Relaxed structures from a DFT study of Al (Fm-3m); in shear on (111) along [1-10]

They can include metastable forms, forms that only their symmetry keeps from distorting, and reference structures, such as a clean host or a free molecule. Many lattices were held, and may come from another functional.

The crystal (Al), relaxed in r2SCAN with its shear strain held at 1.4% and its other strains free:
{"group": "P-1", "cell": {"a": 2.805, "b": 2.819, "c": 2.82, "alpha": 119.95, "beta": 119.44, "gamma": 90.35}, "sites": [["Al", "1a", 0, 0, 0]]}

The crystal (Al), relaxed in r2SCAN with its shear strain held at 3.5% and its other strains free:
{"group": "P-1", "cell": {"a": 2.785, "b": 2.815, "c": 2.82, "alpha": 119.85, "beta": 118.58, "gamma": 90.93}, "sites": [["Al", "1a", 0, 0, 0]]}

The crystal (Al), relaxed in r2SCAN with its shear strain held at 7% and its other strains free:
{"group": "P-1", "cell": {"a": 2.757, "b": 2.812, "c": 2.818, "alpha": 119.72, "beta": 117.03, "gamma": 91.97}, "sites": [["Al", "1a", 0, 0, 0]]}

The crystal (Al), relaxed in r2SCAN with its shear strain held at 10.5% and its other strains free:
{"group": "P-1", "cell": {"a": 2.739, "b": 2.808, "c": 2.814, "alpha": 119.61, "beta": 115.33, "gamma": 93.2}, "sites": [["Al", "1a", 0, 0, 0]]}

The crystal (Al), relaxed in r2SCAN with its shear strain held at 14% and its other strains free:
{"group": "P-1", "cell": {"a": 2.729, "b": 2.803, "c": 2.808, "alpha": 119.56, "beta": 113.51, "gamma": 94.66}, "sites": [["Al", "1a", 0, 0, 0]]}

The crystal (Al), relaxed in r2SCAN with its shear strain held at 17.5% and its other strains free:
{"group": "P-1", "cell": {"a": 2.726, "b": 2.801, "c": 2.803, "alpha": 119.73, "beta": 111.59, "gamma": 96.12}, "sites": [["Al", "1a", 0, 0, 0]]}

The crystal (Al), relaxed in r2SCAN with its shear strain held at 21% and its other strains free:
{"group": "P-1", "cell": {"a": 2.73, "b": 2.799, "c": 2.8, "alpha": 119.99, "beta": 109.62, "gamma": 97.67}, "sites": [["Al", "1a", 0, 0, 0]]}

The crystal (Al), relaxed in r2SCAN with its shear strain held at 24.5% and its other strains free:
{"group": "P-1", "cell": {"a": 2.741, "b": 2.791, "c": 2.795, "alpha": 60.07, "beta": 72.33, "gamma": 61.85}, "sites": [["Al", "1a", 0, 0, 0]]}

The crystal (Al), relaxed in r2SCAN with its shear strain held at 18.62% and its other strains free:
{"group": "P-1", "cell": {"a": 2.726, "b": 2.8, "c": 2.802, "alpha": 119.81, "beta": 110.96, "gamma": 96.58}, "sites": [["Al", "1a", 0, 0, 0]]}

The crystal (Al), relaxed in PBEsol with its shear strain held at 1.4% and its other strains free:
{"group": "P-1", "cell": {"a": 2.825, "b": 2.837, "c": 2.839, "alpha": 119.92, "beta": 119.44, "gamma": 90.37}, "sites": [["Al", "1a", 0, 0, 0]]}

The crystal (Al), relaxed in PBEsol with its shear strain held at 3.5% and its other strains free:
{"group": "P-1", "cell": {"a": 2.806, "b": 2.833, "c": 2.839, "alpha": 119.82, "beta": 118.56, "gamma": 90.97}, "sites": [["Al", "1a", 0, 0, 0]]}

The crystal (Al), relaxed in PBEsol with its shear strain held at 7% and its other strains free:
{"group": "P-1", "cell": {"a": 2.778, "b": 2.828, "c": 2.837, "alpha": 119.66, "beta": 117.03, "gamma": 92.03}, "sites": [["Al", "1a", 0, 0, 0]]}

The crystal (Al), relaxed in PBEsol with its shear strain held at 10.5% and its other strains free:
{"group": "P-1", "cell": {"a": 2.759, "b": 2.824, "c": 2.833, "alpha": 119.56, "beta": 115.34, "gamma": 93.23}, "sites": [["Al", "1a", 0, 0, 0]]}

The crystal (Al), relaxed in PBEsol with its shear strain held at 14% and its other strains free:
{"group": "P-1", "cell": {"a": 2.749, "b": 2.821, "c": 2.828, "alpha": 119.57, "beta": 113.51, "gamma": 94.6}, "sites": [["Al", "1a", 0, 0, 0]]}

The crystal (Al), relaxed in PBEsol with its shear strain held at 17.5% and its other strains free:
{"group": "P-1", "cell": {"a": 2.746, "b": 2.82, "c": 2.824, "alpha": 119.82, "beta": 111.57, "gamma": 95.96}, "sites": [["Al", "1a", 0, 0, 0]]}

The crystal (Al), relaxed in PBEsol with its shear strain held at 21% and its other strains free:
{"group": "P-1", "cell": {"a": 2.749, "b": 2.813, "c": 2.82, "alpha": 60.12, "beta": 82.62, "gamma": 62.28}, "sites": [["Al", "1a", 0, 0, 0]]}

The crystal (Al), relaxed in PBEsol with its shear strain held at 24.5% and its other strains free:
{"group": "P-1", "cell": {"a": 2.759, "b": 2.8, "c": 2.818, "alpha": 60.22, "beta": 72.38, "gamma": 62.23}, "sites": [["Al", "1a", 0, 0, 0]]}

The crystal (Al), relaxed in PBEsol with its shear strain held at 22.75% and its other strains free:
{"group": "P-1", "cell": {"a": 2.752, "b": 2.806, "c": 2.819, "alpha": 60.17, "beta": 81.77, "gamma": 62.33}, "sites": [["Al", "1a", 0, 0, 0]]}

The crystal (Al), relaxed in PBEsol with its shear strain held at 21.88% and its other strains free:
{"group": "P-1", "cell": {"a": 2.75, "b": 2.808, "c": 2.82, "alpha": 60.16, "beta": 82.24, "gamma": 62.35}, "sites": [["Al", "1a", 0, 0, 0]]}

The crystal (Al), relaxed in PBEsol with its shear strain held at 19.38% and its other strains free:
{"group": "P-1", "cell": {"a": 2.746, "b": 2.819, "c": 2.821, "alpha": 60.06, "beta": 62.15, "gamma": 83.31}, "sites": [["Al", "1a", 0, 0, 0]]}

The crystal (Al), relaxed in RPBE with its shear strain held at 1.4% and its other strains free:
{"group": "P-1", "cell": {"a": 2.858, "b": 2.87, "c": 2.872, "alpha": 119.93, "beta": 119.44, "gamma": 90.37}, "sites": [["Al", "1a", 0, 0, 0]]}

The crystal (Al), relaxed in RPBE with its shear strain held at 3.5% and its other strains free:
{"group": "P-1", "cell": {"a": 2.838, "b": 2.866, "c": 2.871, "alpha": 119.84, "beta": 118.56, "gamma": 90.97}, "sites": [["Al", "1a", 0, 0, 0]]}

The crystal (Al), relaxed in RPBE with its shear strain held at 7% and its other strains free:
{"group": "P-1", "cell": {"a": 2.81, "b": 2.862, "c": 2.87, "alpha": 119.71, "beta": 117.01, "gamma": 92.01}, "sites": [["Al", "1a", 0, 0, 0]]}

The crystal (Al), relaxed in RPBE with its shear strain held at 10.5% and its other strains free:
{"group": "P-1", "cell": {"a": 2.791, "b": 2.857, "c": 2.866, "alpha": 119.63, "beta": 115.32, "gamma": 93.18}, "sites": [["Al", "1a", 0, 0, 0]]}

The crystal (Al), relaxed in RPBE with its shear strain held at 14% and its other strains free:
{"group": "P-1", "cell": {"a": 2.781, "b": 2.855, "c": 2.861, "alpha": 119.67, "beta": 113.48, "gamma": 94.5}, "sites": [["Al", "1a", 0, 0, 0]]}

The crystal (Al), relaxed in RPBE with its shear strain held at 17.5% and its other strains free:
{"group": "P-1", "cell": {"a": 2.777, "b": 2.854, "c": 2.857, "alpha": 60.04, "beta": 62.08, "gamma": 84.19}, "sites": [["Al", "1a", 0, 0, 0]]}

The crystal (Al), relaxed in RPBE with its shear strain held at 21% and its other strains free:
{"group": "P-1", "cell": {"a": 2.78, "b": 2.839, "c": 2.854, "alpha": 60.2, "beta": 82.83, "gamma": 62.48}, "sites": [["Al", "1a", 0, 0, 0]]}

The crystal (Al), relaxed in RPBE with its shear strain held at 24.5% and its other strains free:
{"group": "P-1", "cell": {"a": 2.79, "b": 2.825, "c": 2.853, "alpha": 60.36, "beta": 72.43, "gamma": 62.5}, "sites": [["Al", "1a", 0, 0, 0]]}

The crystal (Al), relaxed in RPBE with its shear strain held at 22.75% and its other strains free:
{"group": "P-1", "cell": {"a": 2.783, "b": 2.832, "c": 2.854, "alpha": 60.28, "beta": 71.44, "gamma": 62.56}, "sites": [["Al", "1a", 0, 0, 0]]}

The crystal (Al), relaxed in RPBE with its shear strain held at 19.55% and its other strains free:
{"group": "P-1", "cell": {"a": 2.778, "b": 2.847, "c": 2.854, "alpha": 60.13, "beta": 83.42, "gamma": 62.34}, "sites": [["Al", "1a", 0, 0, 0]]}
